Relaxed point defects in HgCd3Te4 (I-42m)

Each is one defect in a periodic cell, named by the atoms that it adds and removes. Nearby atoms may have rearranged, and its site needn't be the most stable one. Unless it was free, the lattice is the bulk crystal's, which may come from another functional.

One Te vacancy (Cd18Hg6Te23, charge +2), relaxed in r2SCAN:
47
Lattice="3.2806 -9.8418 -6.5615 3.2806 9.8418 -6.5615 9.8418 -3.2806 6.5615" pbc="T T T"
Cd 6.584 -3.334 -9.828
Te 4.916 -1.633 -8.287
Te 8.191 -4.97 -8.221
Te 4.922 4.907 -8.152
Te 11.456 -1.655 -8.147
Cd 6.536 -6.596 -6.598
Hg 9.816 -3.397 -6.581
Cd 6.163 -0.407 -6.153
Te 8.235 -8.151 -4.95
Te 4.985 -4.865 -4.97
Te 14.735 -1.682 -4.974
Te 4.867 8.159 -4.969
Te 11.495 -4.921 -4.903
Te 8.255 -1.683 -4.894
Te 11.532 1.593 -4.872
Te 4.891 1.693 -4.91
Te 8.147 4.975 -4.869
Cd 6.948 -10.242 -3.711
Cd 2.896 -6.156 -3.72
Cd 9.895 -6.583 -3.269
Cd 13.079 -3.24 -3.281
Cd 3.255 0.012 -3.293
Cd 6.549 -3.25 -3.229
Cd 9.8 0.034 -3.249
Cd 6.59 3.237 -3.247
Cd 13.151 3.292 -3.234
Cd 9.853 6.58 -3.224
Te 11.503 -8.218 -1.656
Te 8.238 -4.905 -1.679
Te 4.917 -1.6 -1.654
Te 11.446 -1.637 -1.666
Te 1.636 1.664 -1.683
Te 8.226 1.662 -1.613
Te 11.475 4.909 -1.638
Cd 9.858 -9.827 -0.053
Hg 13.101 -6.527 -0.05
Cd 3.305 -3.249 -0.058
Cd 9.857 -3.267 0.008
Hg 6.606 -0.012 -0.012
Hg 13.024 -0.022 -0.024
Cd 9.857 3.295 0.027
Hg 6.965 -6.15 0.435
Te 11.481 -4.925 1.64
Te 8.193 -1.662 1.647
Te 11.486 1.651 1.644
Cd 9.835 0 3.232
Hg 9.87 -3.262 6.463

One Te vacancy (Cd18Hg6Te23, charge -2), relaxed in r2SCAN:
47
Lattice="3.2806 -9.8418 -6.5615 3.2806 9.8418 -6.5615 9.8418 -3.2806 6.5615" pbc="T T T"
Cd 6.645 -3.19 -9.881
Te 11.312 -1.337 -8.401
Te 5.182 4.726 -8.364
Te 8.252 -4.842 -8.203
Te 5.043 -1.506 -8.193
Hg 9.99 -3.114 -6.663
Hg 3.404 3.378 -6.65
Hg 8.566 1.962 -6.638
Cd 6.63 -6.48 -6.54
Hg 3.345 -3.22 -6.549
Cd 6.552 6.463 -6.542
Cd 6.57 -0.015 -6.3
Te 11.427 1.739 -5.036
Te 8.302 4.856 -5.03
Te 4.999 8.274 -4.957
Te 8.243 -8.137 -4.887
Te 4.953 -4.888 -4.888
Te 11.541 -4.846 -4.945
Te 14.794 -1.55 -4.949
Te 8.281 -1.696 -4.808
Te 4.874 1.688 -4.814
Cd 5.966 -9.124 -3.307
Cd 3.958 -7.168 -3.314
Cd 13.175 -3.18 -3.299
Cd 9.987 0.065 -3.303
Cd 13.2 3.101 -3.306
Cd 6.639 3.397 -3.308
Cd 9.671 6.643 -3.321
Cd 9.832 -6.404 -3.246
Cd 6.673 -3.391 -3.163
Cd 3.249 -0.01 -3.196
Te 11.469 4.912 -1.786
Te 11.525 -8.134 -1.664
Te 8.227 1.656 -1.662
Te 4.935 -1.673 -1.624
Te 11.497 -1.644 -1.58
Te 1.646 1.679 -1.576
Te 8.084 -5.116 -1.47
Cd 9.759 -3.36 -0.059
Cd 9.78 -9.797 -0.029
Hg 6.561 0.012 0.017
Cd 9.878 3.322 -0.039
Hg 13.015 6.485 0.002
Te 11.542 1.692 1.624
Te 11.481 -4.906 1.667
Te 8.23 -1.634 1.667
Cd 9.892 0.036 3.284

One Te vacancy (Cd18Hg6Te23, charge +1, atomic moments summing to 0.6 μB), relaxed in r2SCAN:
47
Lattice="3.2806 -9.8418 -6.5615 3.2806 9.8418 -6.5615 9.8418 -3.2806 6.5615" pbc="T T T"
Cd 6.595 -3.34 -9.822
Te 4.903 -1.641 -8.295
Te 8.158 -4.993 -8.188
Te 11.481 -1.659 -8.139
Te 4.923 4.932 -8.141
Cd 6.508 -6.615 -6.575
Hg 9.814 -3.395 -6.589
Cd 6.177 -0.385 -6.189
Te 14.73 -1.686 -4.964
Te 4.862 8.156 -4.954
Te 8.221 -8.162 -4.936
Te 4.965 -4.877 -4.95
Te 11.511 -4.923 -4.929
Te 8.26 -1.659 -4.922
Te 11.561 1.527 -4.868
Te 4.905 1.7 -4.922
Te 8.087 5.004 -4.864
Cd 6.954 -10.271 -3.698
Cd 2.858 -6.147 -3.712
Cd 9.899 -6.566 -3.284
Cd 13.068 -3.228 -3.28
Cd 3.268 0.017 -3.307
Cd 13.131 3.263 -3.25
Cd 6.567 -3.236 -3.248
Cd 9.826 0.024 -3.243
Cd 6.584 3.264 -3.238
Cd 9.831 6.557 -3.238
Te 11.506 -8.215 -1.67
Te 8.266 -4.876 -1.735
Te 4.924 -1.592 -1.663
Te 1.643 1.663 -1.707
Te 11.475 4.9 -1.672
Te 11.429 -1.666 -1.635
Te 8.217 1.652 -1.624
Cd 9.883 -9.829 -0.037
Hg 13.099 -6.526 -0.039
Cd 9.837 -3.29 0.022
Cd 3.306 -3.221 -0.038
Hg 6.613 -0.007 0
Hg 13.029 -0.02 -0.035
Cd 9.867 3.298 -0.003
Hg 7.018 -6.1 0.496
Te 11.487 1.66 1.633
Te 11.473 -4.935 1.652
Te 8.189 -1.67 1.661
Cd 9.844 0.004 3.227
Hg 9.869 -3.258 6.489

One Te vacancy (Cd18Hg6Te23, charge -1, atomic moments summing to 0.4 μB), relaxed in r2SCAN:
47
Lattice="3.2806 -9.8418 -6.5615 3.2806 9.8418 -6.5615 9.8418 -3.2806 6.5615" pbc="T T T"
Cd 6.576 -3.234 -9.752
Hg 7.992 1.497 -8.371
Te 8.253 -4.877 -8.165
Te 11.482 -1.538 -8.168
Te 5.021 4.917 -8.18
Te 4.981 -1.543 -8.131
Cd 6.588 -6.505 -6.524
Hg 9.845 -3.21 -6.494
Hg 3.362 3.26 -6.532
Cd 6.681 -0.002 -6.366
Cd 13.062 0.167 -6.438
Cd 6.67 6.519 -6.429
Te 11.343 1.834 -5.031
Te 8.369 4.813 -5.042
Te 8.311 -8.074 -4.903
Te 11.543 -4.864 -4.872
Te 5.044 -4.748 -4.931
Te 14.761 -1.576 -4.921
Te 4.9 8.231 -4.92
Te 4.998 1.689 -4.81
Te 8.301 -1.627 -4.723
Cd 6.748 -9.903 -3.51
Cd 3.361 -6.415 -3.459
Cd 10.047 0.127 -3.26
Cd 13.107 3.174 -3.313
Cd 6.703 3.442 -3.287
Cd 9.736 6.544 -3.315
Cd 13.158 -3.206 -3.218
Cd 3.327 0.012 -3.239
Cd 9.844 -6.359 -3.127
Cd 6.739 -3.326 -3.064
Te 11.494 4.941 -1.671
Te 11.492 -8.178 -1.63
Te 4.946 -1.63 -1.583
Te 1.689 1.697 -1.613
Te 8.264 1.696 -1.624
Te 11.482 -1.643 -1.546
Te 8.05 -5.122 -1.397
Hg 13.093 -13.069 -0.05
Hg 13.091 -6.484 -0.009
Cd 9.756 -3.371 -0.024
Hg 6.654 0.01 -0.001
Cd 9.891 3.325 0.033
Te 11.485 -4.885 1.711
Te 8.233 -1.639 1.702
Te 11.551 1.684 1.674
Cd 9.874 0.045 3.291

One interstitial Te atom (Cd18Hg6Te25, charge -2), loosely relaxed in r2SCAN:
49
Lattice="3.2806 -9.8418 -6.5615 3.2806 9.8418 -6.5615 9.8418 -3.2806 6.5615" pbc="T T T"
Cd 6.506 3.15 -9.862
Cd 9.852 -0.017 -9.805
Cd 6.787 -3.14 -9.648
Te 11.481 -1.648 -8.173
Te 8.204 1.622 -8.15
Te 4.932 4.849 -8.241
Te 8.155 -4.85 -8.009
Te 5.277 -1.603 -7.756
Cd 6.531 6.524 -6.621
Cd 6.493 -6.605 -6.526
Hg 3.293 -3.226 -6.542
Hg 9.764 -3.109 -6.391
Cd 13.098 -0.084 -6.42
Cd 6.658 0.243 -6.202
Te 11.326 -5.094 -5.242
Te 8.222 4.991 -4.951
Te 4.966 8.236 -4.958
Te 8.171 -8.202 -4.876
Te 4.87 -4.988 -4.864
Te 4.764 1.815 -4.882
Te 14.667 -1.867 -4.809
Te 11.429 1.57 -4.842
Te 8.225 -1.549 -4.684
Cd 13.463 -4.381 -3.469
Cd 6.304 3.653 -3.375
Cd 9.84 -6.527 -3.277
Cd 6.507 -3.317 -3.252
Cd 3.255 -0.002 -3.288
Cd 13.109 3.223 -3.269
Cd 10.142 -0.268 -3.021
Te 7.707 1.633 -2.166
Te 11.841 -2.51 -2.091
Te 1.59 1.691 -1.697
Te 11.449 4.935 -1.719
Te 8.216 -4.877 -1.602
Te 4.873 -1.64 -1.637
Te 11.357 -8.176 -1.48
Cd 9.538 3.17 -0.544
Hg 13.112 -0.483 -0.418
Te 10.613 0.581 -0.431
Cd 9.969 -3.129 -0.081
Hg 6.599 0.136 -0.078
Hg 13.063 -13.076 -0.025
Hg 6.617 -6.582 0.003
Te 8.241 -1.529 1.629
Te 11.425 -4.901 1.672
Te 11.032 2.604 2.326
Cd 6.61 -3.175 3.215
Cd 9.854 0.25 3.31

One interstitial Te atom (Cd18Hg6Te25, charge -1, atomic moments summing to 0.6 μB), loosely relaxed in r2SCAN:
49
Lattice="3.2806 -9.8418 -6.5615 3.2806 9.8418 -6.5615 9.8418 -3.2806 6.5615" pbc="T T T"
Cd 9.836 -0.043 -9.819
Cd 6.748 -3.248 -9.675
Te 5.007 4.894 -8.319
Te 11.451 -1.685 -8.187
Te 8.184 1.597 -8.199
Te 8.255 -4.897 -8.065
Te 5.06 -1.626 -8.025
Cd 6.573 -6.585 -6.56
Hg 9.861 -3.226 -6.354
Cd 12.969 -0.071 -6.42
Cd 6.608 0.06 -6.414
Te 11.495 -5.08 -5.078
Te 4.805 1.677 -4.979
Te 8.219 4.948 -4.976
Te 8.178 -8.211 -4.865
Te 4.95 -4.927 -4.944
Te 14.763 -1.709 -4.921
Te 4.952 8.144 -4.929
Te 8.251 -1.55 -4.8
Te 11.362 1.594 -4.819
Cd 13.341 -3.682 -3.453
Cd 6.311 3.511 -3.49
Cd 3.345 -6.616 -3.354
Cd 9.885 -6.585 -3.27
Cd 6.583 -3.274 -3.308
Cd 3.274 -0.045 -3.316
Cd 13.096 3.216 -3.301
Cd 9.917 -0.014 -2.942
Te 7.746 1.658 -2.003
Te 11.58 -2.147 -1.949
Te 11.484 4.989 -1.776
Te 8.214 -4.92 -1.662
Te 4.922 -1.652 -1.662
Te 1.683 1.56 -1.597
Te 11.297 -8.247 -1.444
Cd 9.545 3.347 -0.577
Hg 13.245 -0.297 -0.405
Cd 3.293 -3.306 -0.066
Te 10.788 0.867 -0.092
Hg 6.593 -6.598 -0.048
Hg 13.101 -6.575 -0.03
Cd 9.869 -3.277 -0.008
Hg 6.553 0.056 -0.001
Hg 13.113 6.492 0.015
Te 8.248 -1.571 1.63
Te 11.452 -4.952 1.652
Te 10.942 2.272 2.536
Cd 6.557 -3.184 3.187
Cd 9.772 -0.045 3.55

Hg in place of one Te atom (Cd18Hg7Te23, charge +2), loosely relaxed in r2SCAN:
48
Lattice="3.2806 -9.8418 -6.5615 3.2806 9.8418 -6.5615 9.8418 -3.2806 6.5615" pbc="T T T"
Cd 6.579 -3.315 -9.815
Te 4.936 -1.606 -8.257
Te 8.174 -4.959 -8.193
Te 11.44 -1.62 -8.109
Te 4.884 4.934 -8.139
Hg 7.766 2.068 -7.764
Cd 6.519 -6.581 -6.565
Hg 9.798 -3.387 -6.553
Cd 6.285 -0.239 -6.277
Te 8.211 -8.136 -4.914
Te 4.973 -4.877 -4.918
Te 11.485 -4.914 -4.895
Te 14.745 -1.656 -4.927
Te 8.241 -1.629 -4.91
Te 11.493 1.604 -4.892
Te 4.861 1.686 -4.876
Te 4.853 8.21 -4.931
Te 8.13 4.998 -4.842
Cd 6.885 -10.17 -3.621
Cd 3.005 -6.259 -3.562
Cd 9.889 -6.569 -3.254
Cd 6.552 -3.219 -3.253
Cd 13.08 -3.244 -3.269
Cd 3.239 -0.015 -3.259
Cd 13.119 3.303 -3.259
Cd 9.803 0.031 -3.234
Cd 6.561 3.247 -3.231
Cd 9.849 6.612 -3.191
Te 8.202 -4.906 -1.681
Te 1.633 1.668 -1.663
Te 11.509 -8.202 -1.639
Te 4.917 -1.608 -1.633
Te 11.433 -1.649 -1.648
Te 8.212 1.67 -1.605
Te 11.469 4.916 -1.629
Cd 9.874 -9.805 -0.027
Hg 13.124 -6.522 -0.027
Cd 9.834 -3.28 0.023
Cd 3.273 -3.23 -0.028
Hg 6.598 0.004 0.005
Hg 13 -0.02 0.002
Cd 9.844 3.302 0.036
Hg 6.875 -6.194 0.377
Te 11.478 -4.93 1.643
Te 8.188 -1.658 1.66
Te 11.471 1.666 1.668
Cd 9.833 0.002 3.251
Hg 9.848 -3.235 6.48

Hg in place of one Te atom (Cd18Hg7Te23, charge -2), relaxed in r2SCAN:
48
Lattice="3.2806 -9.8418 -6.5615 3.2806 9.8418 -6.5615 9.8418 -3.2806 6.5615" pbc="T T T"
Cd 6.534 -3.177 -9.836
Te 11.187 -1.295 -8.38
Te 5.274 4.676 -8.279
Te 8.211 -4.816 -8.23
Te 4.782 -1.69 -8.157
Hg 7.77 1.36 -7.769
Cd 6.606 -6.429 -6.567
Hg 9.82 -3.048 -6.637
Cd 12.948 -0.009 -6.563
Hg 3.425 3.401 -6.604
Cd 6.575 6.427 -6.463
Cd 6.204 -0.126 -6.254
Te 8.288 -8.071 -4.963
Te 11.483 -4.787 -4.997
Te 14.667 -1.638 -4.978
Te 4.933 8.213 -4.952
Te 4.948 -4.829 -4.897
Te 8.337 4.88 -4.924
Te 8.162 -1.613 -4.795
Te 11.555 1.682 -4.81
Te 4.761 1.71 -4.675
Cd 3.916 -7.204 -3.699
Cd 6.035 -9.141 -3.573
Cd 9.887 -6.402 -3.293
Cd 9.905 0.041 -3.25
Cd 6.622 3.383 -3.29
Cd 13.091 -3.229 -3.235
Cd 9.602 6.697 -3.211
Cd 6.607 -3.294 -3.147
Cd 3.191 0.014 -3.067
Cd 13.294 3.072 -3.121
Te 11.439 4.9 -1.782
Te 11.376 -8.218 -1.651
Te 8.377 -4.782 -1.564
Te 8.218 1.682 -1.625
Te 4.904 -1.659 -1.536
Te 11.519 -1.577 -1.538
Te 1.564 1.701 -1.481
Hg 6.601 -6.908 -0.529
Hg 12.978 -6.612 0.035
Hg 6.614 0.003 0.019
Cd 9.858 3.358 -0.007
Hg 12.952 6.424 0.02
Cd 9.914 -3.201 0.149
Te 11.492 1.697 1.636
Te 11.476 -4.922 1.791
Te 8.191 -1.612 1.762
Cd 9.876 0.064 3.328

Hg in place of one Te atom (Cd18Hg7Te23, charge +1, atomic moments summing to 0.5 μB), loosely relaxed in r2SCAN:
48
Lattice="3.2806 -9.8418 -6.5615 3.2806 9.8418 -6.5615 9.8418 -3.2806 6.5615" pbc="T T T"
Cd 6.576 -3.294 -9.812
Te 8.152 -4.944 -8.171
Te 4.905 -1.633 -8.235
Hg 7.942 1.787 -8.182
Te 4.96 4.94 -8.15
Te 11.417 -1.569 -8.111
Hg 9.786 -3.346 -6.552
Cd 6.494 -6.54 -6.514
Hg 9.798 3.104 -6.48
Cd 6.297 -0.197 -6.328
Te 14.678 -1.686 -4.984
Te 8.22 -8.104 -4.897
Te 11.471 -4.903 -4.898
Te 8.232 -1.596 -4.904
Te 4.929 1.751 -4.908
Te 8.217 5.014 -4.857
Te 4.855 8.238 -4.915
Te 4.924 -4.895 -4.839
Te 11.586 1.636 -4.783
Cd 6.809 -10.052 -3.555
Cd 3.056 -6.493 -3.456
Cd 13.061 -3.246 -3.254
Cd 3.306 0.048 -3.276
Cd 6.609 3.361 -3.255
Cd 9.844 -6.482 -3.203
Cd 6.604 -3.248 -3.205
Cd 9.862 0.043 -3.224
Cd 9.831 6.634 -3.2
Te 1.658 1.693 -1.658
Te 11.489 -8.185 -1.649
Te 8.171 -4.928 -1.574
Te 11.429 -1.663 -1.598
Te 4.905 -1.607 -1.627
Te 8.202 1.688 -1.63
Te 11.463 4.934 -1.623
Hg 13.043 0.039 -0.052
Cd 9.836 -9.751 0
Hg 13.09 -6.555 0.024
Cd 9.788 -3.295 0.049
Cd 3.299 -3.246 0.045
Hg 6.59 0.016 -0.015
Cd 9.829 3.308 0.034
Te 11.507 -4.872 1.667
Te 8.186 -1.611 1.676
Te 11.479 1.683 1.656
Cd 9.901 -6.495 3.343
Cd 9.842 0.03 3.263
Hg 9.843 -3.221 6.472

Hg in place of one Te atom (Cd18Hg7Te23, charge -1, atomic moments summing to 0.5 μB), relaxed in r2SCAN:
48
Lattice="3.2806 -9.8418 -6.5615 3.2806 9.8418 -6.5615 9.8418 -3.2806 6.5615" pbc="T T T"
Cd 6.531 -3.206 -9.844
Te 11.19 -1.301 -8.369
Te 5.201 4.663 -8.335
Te 8.208 -4.824 -8.224
Te 4.898 -1.589 -8.17
Hg 8.097 1.556 -7.689
Cd 6.601 -6.441 -6.574
Hg 9.876 -3.109 -6.643
Cd 13.014 0.002 -6.635
Hg 3.374 3.414 -6.619
Cd 6.505 6.456 -6.598
Hg 9.862 3.247 -6.431
Cd 6.403 -0.066 -6.287
Te 8.242 -8.107 -4.956
Te 11.471 -4.822 -4.956
Te 14.672 -1.63 -4.98
Te 4.888 8.18 -5.007
Te 4.918 -4.864 -4.915
Te 8.193 -1.674 -4.804
Te 11.573 1.597 -4.79
Te 4.805 1.696 -4.78
Te 8.182 5.011 -4.832
Cd 3.945 -7.262 -3.705
Cd 6.015 -9.276 -3.607
Cd 9.855 -6.463 -3.29
Cd 6.562 3.319 -3.255
Cd 6.556 -3.316 -3.183
Cd 13.089 -3.223 -3.242
Cd 9.855 -0.006 -3.218
Cd 9.67 6.749 -3.186
Cd 3.209 0.023 -3.147
Cd 13.269 3.141 -3.142
Te 11.406 4.899 -1.773
Te 11.444 -8.178 -1.656
Te 8.234 -4.906 -1.566
Te 4.895 -1.651 -1.583
Te 8.203 1.669 -1.621
Te 11.477 -1.624 -1.537
Te 1.59 1.682 -1.523
Hg 13.065 -6.533 0.003
Hg 6.573 -0.001 0.019
Cd 9.838 3.339 0.007
Hg 12.95 6.46 -0.019
Cd 9.837 -3.273 0.095
Te 11.479 1.684 1.637
Te 11.466 -4.923 1.741
Te 8.19 -1.615 1.72
Cd 9.874 0.034 3.316

Hg in place of one Te atom (Cd18Hg7Te23, charge -3, atomic moments summing to 0.5 μB), relaxed in r2SCAN:
48
Lattice="3.2806 -9.8418 -6.5615 3.2806 9.8418 -6.5615 9.8418 -3.2806 6.5615" pbc="T T T"
Cd 6.53 -3.252 -9.872
Cd 9.176 0.027 -9.03
Te 8.189 -4.904 -8.179
Te 4.867 -1.669 -8.185
Te 11.484 -1.627 -8.174
Te 4.755 5.22 -8.121
Hg 7.389 2.445 -7.524
Cd 7.18 -0.346 -7.093
Hg 3.317 9.801 -6.557
Cd 6.612 -6.568 -6.471
Hg 9.934 -3.306 -6.501
Hg 3.491 3.232 -6.488
Cd 13.07 -0.043 -6.421
Cd 6.606 6.595 -6.406
Te 8.302 4.791 -5.075
Te 5.127 1.514 -4.989
Te 11.543 -4.997 -4.861
Te 4.916 -4.856 -4.901
Te 11.437 1.733 -4.949
Te 8.265 -1.702 -4.802
Te 14.831 -1.602 -4.843
Te 4.965 8.286 -4.813
Te 8.001 -8.301 -4.73
Cd 6.56 3.381 -3.366
Cd 9.662 6.545 -3.373
Cd 9.73 -6.552 -3.295
Cd 13.14 -3.244 -3.259
Cd 3.349 0.104 -3.313
Cd 9.913 0.068 -3.291
Cd 12.946 3.399 -3.306
Cd 3.115 -6.259 -3.233
Cd 6.556 -3.26 -3.174
Te 8.188 1.684 -1.669
Te 11.375 -8.243 -1.616
Te 8.294 -4.795 -1.583
Te 4.898 -1.578 -1.595
Te 11.548 -1.561 -1.604
Te 1.67 1.687 -1.623
Te 11.355 5.023 -1.628
Hg 6.973 -7.489 -1.274
Hg 13.026 -6.554 -0.003
Cd 9.883 -3.165 0.037
Cd 9.875 3.231 -0.003
Hg 6.468 0.192 0.089
Te 11.459 -4.847 1.703
Te 8.151 -1.603 1.668
Te 11.495 1.576 1.654
Cd 9.793 0.003 3.326

Cd in place of one Te atom (Cd19Hg6Te23, charge +2), relaxed in r2SCAN:
48
Lattice="3.2806 -9.8418 -6.5615 3.2806 9.8418 -6.5615 9.8418 -3.2806 6.5615" pbc="T T T"
Cd 6.577 -3.315 -9.813
Te 4.925 -1.617 -8.256
Te 8.177 -4.954 -8.194
Te 11.453 -1.637 -8.129
Te 4.885 4.919 -8.146
Cd 7.575 2.334 -7.501
Cd 6.526 -6.584 -6.564
Hg 9.804 -3.376 -6.552
Cd 6.339 -0.209 -6.33
Te 8.233 -8.151 -4.935
Te 4.955 -4.884 -4.93
Te 11.485 -4.916 -4.895
Te 14.726 -1.655 -4.947
Te 8.233 -1.645 -4.903
Te 11.498 1.61 -4.886
Te 4.874 1.675 -4.881
Te 4.864 8.179 -4.95
Te 8.143 4.996 -4.845
Cd 6.918 -10.205 -3.666
Cd 3.031 -6.313 -3.54
Cd 9.881 -6.572 -3.255
Cd 6.54 -3.237 -3.256
Cd 13.084 -3.247 -3.273
Cd 3.244 -0.019 -3.252
Cd 9.804 0.025 -3.244
Cd 6.56 3.257 -3.233
Cd 9.876 6.601 -3.189
Te 8.207 -4.903 -1.673
Te 1.637 1.668 -1.664
Te 11.511 -8.199 -1.648
Te 4.922 -1.612 -1.632
Te 11.436 -1.647 -1.649
Te 8.219 1.67 -1.619
Te 11.482 4.909 -1.615
Cd 9.861 -9.795 -0.044
Hg 13.117 -6.523 -0.027
Cd 9.835 -3.277 0.024
Cd 3.28 -3.244 -0.041
Hg 6.608 0.002 -0.009
Hg 13.007 -0.028 0.012
Cd 9.842 3.295 0.036
Hg 6.838 -6.248 0.323
Te 11.48 -4.922 1.643
Te 8.189 -1.654 1.656
Te 11.475 1.663 1.664
Cd 9.833 0.001 3.249
Cd 9.846 -6.53 3.297
Hg 9.856 -3.234 6.5

Cd in place of one Te atom (Cd19Hg6Te23, charge +4), relaxed in r2SCAN:
48
Lattice="3.2806 -9.8418 -6.5615 3.2806 9.8418 -6.5615 9.8418 -3.2806 6.5615" pbc="T T T"
Cd 6.684 -3.316 -9.834
Te 4.982 -1.652 -8.322
Te 4.886 4.94 -8.264
Te 8.216 -4.985 -8.216
Te 11.428 -1.667 -8.146
Hg 3.375 -3.361 -6.732
Cd 6.574 -6.628 -6.605
Hg 9.859 -3.461 -6.566
Cd 6.21 -0.497 -6.16
Cd 6.179 3.597 -6.213
Te 5.038 -4.884 -4.996
Te 14.738 -1.689 -5.02
Te 4.898 8.174 -5.002
Te 8.252 -8.141 -4.933
Te 11.533 -4.946 -4.905
Te 8.313 -1.723 -4.916
Te 11.542 1.539 -4.892
Te 4.871 1.584 -4.852
Te 8.202 4.981 -4.87
Cd 2.934 -6.173 -3.822
Cd 6.972 -10.239 -3.724
Cd 9.936 -6.59 -3.272
Cd 6.615 -3.295 -3.279
Cd 13.166 -3.29 -3.333
Cd 9.828 -0.021 -3.272
Cd 3.079 -0.203 -3.126
Cd 6.638 3.17 -3.056
Te 11.526 -8.258 -1.699
Te 8.255 -4.94 -1.701
Te 11.458 -1.748 -1.741
Te 5.046 -1.58 -1.708
Te 1.646 1.683 -1.704
Te 8.321 1.587 -1.574
Te 11.524 4.874 -1.601
Cd 3.332 -3.086 -0.153
Cd 9.868 -9.84 -0.105
Hg 0.065 0.058 -0.094
Cd 9.871 -3.326 -0.013
Hg 12.735 -0.053 -0.033
Hg 6.603 0.043 0.047
Cd 9.873 3.276 0.047
Hg 7.022 -6.207 0.387
Te 11.568 -4.986 1.525
Te 8.211 -1.703 1.588
Te 11.514 1.679 1.702
Cd 9.747 -6.389 3.106
Cd 9.825 -0.039 3.183
Cd 6.766 -3.101 3.523

Cd in place of one Te atom (Cd19Hg6Te23, charge -2), relaxed in r2SCAN:
48
Lattice="3.2806 -9.8418 -6.5615 3.2806 9.8418 -6.5615 9.8418 -3.2806 6.5615" pbc="T T T"
Cd 6.507 -3.246 -9.845
Te 11.172 -1.295 -8.355
Te 8.232 -4.848 -8.256
Te 5.27 4.647 -8.315
Te 4.799 -1.726 -8.173
Cd 8.03 1.405 -7.86
Cd 6.624 -6.451 -6.594
Hg 9.822 -3.091 -6.622
Cd 12.941 0.009 -6.55
Hg 3.474 3.352 -6.597
Cd 6.409 -0.104 -6.467
Cd 6.574 6.413 -6.533
Te 8.286 -8.115 -4.986
Te 11.493 -4.84 -5.008
Te 14.672 -1.638 -4.975
Te 4.869 8.132 -5.026
Te 4.966 -4.848 -4.93
Te 8.289 4.959 -4.856
Te 8.178 -1.656 -4.797
Te 4.858 1.625 -4.769
Te 11.522 1.713 -4.84
Cd 3.997 -7.262 -3.788
Cd 6.037 -9.305 -3.699
Cd 9.898 -6.467 -3.302
Cd 13.109 -3.279 -3.253
Cd 9.929 0.006 -3.28
Cd 6.611 3.321 -3.31
Cd 6.637 -3.34 -3.161
Cd 9.629 6.742 -3.173
Cd 3.25 0.002 -3.136
Cd 13.29 3.06 -3.136
Te 11.43 4.888 -1.794
Te 11.397 -8.272 -1.668
Te 8.238 1.649 -1.652
Te 8.411 -4.822 -1.573
Te 4.926 -1.685 -1.573
Te 11.551 -1.598 -1.566
Te 1.605 1.661 -1.518
Hg 6.466 -6.654 -0.373
Hg 12.975 -6.629 0.006
Hg 6.625 -0.02 -0.014
Cd 9.87 3.317 -0.021
Hg 12.937 6.45 -0.022
Cd 9.948 -3.22 0.118
Te 11.497 1.635 1.606
Te 8.202 -1.643 1.726
Te 11.49 -4.946 1.775
Cd 9.889 0.007 3.305

Cd in place of one Te atom (Cd19Hg6Te23, charge -4), relaxed in r2SCAN:
48
Lattice="3.2806 -9.8418 -6.5615 3.2806 9.8418 -6.5615 9.8418 -3.2806 6.5615" pbc="T T T"
Cd 6.515 -3.208 -9.891
Cd 8.784 0.636 -9.552
Te 11.335 -1.48 -8.303
Te 4.997 4.929 -8.287
Te 8.171 -4.852 -8.177
Te 4.937 -1.591 -8.169
Cd 7.4 -0.212 -7.251
Cd 7.427 2.616 -6.959
Hg 9.957 -3.196 -6.563
Cd 6.568 -6.486 -6.482
Hg 16.321 -3.368 -6.505
Cd 12.995 -0.071 -6.495
Hg 3.516 3.283 -6.519
Cd 6.566 6.487 -6.492
Te 11.485 -4.972 -4.892
Te 4.872 -4.838 -4.897
Te 14.753 -1.606 -4.903
Te 5.018 1.542 -4.884
Te 11.503 1.702 -4.854
Te 8.294 4.865 -4.94
Te 4.955 8.212 -4.933
Te 8.007 -8.249 -4.797
Te 8.247 -1.654 -4.843
Cd 9.691 -6.522 -3.277
Cd 13.146 -3.278 -3.289
Cd 9.944 -0.002 -3.274
Cd 6.522 3.378 -3.305
Cd 3.748 -6.929 -3.192
Cd 6.583 -3.268 -3.232
Cd 3.256 0.096 -3.224
Cd 13.105 3.276 -3.202
Cd 9.677 6.648 -3.236
Te 8.196 1.652 -1.673
Te 11.382 4.951 -1.66
Te 11.352 -8.214 -1.625
Te 8.229 -4.819 -1.553
Te 4.894 -1.613 -1.6
Te 11.564 -1.615 -1.569
Te 1.584 1.691 -1.554
Hg 6.908 -7.627 -1.099
Hg 13.087 -6.527 -0.053
Cd 9.862 -3.217 0.045
Cd 9.838 3.24 0.005
Hg 6.456 0.162 0.072
Te 11.484 1.596 1.643
Te 11.461 -4.876 1.716
Te 8.155 -1.605 1.674
Cd 9.781 0.026 3.334
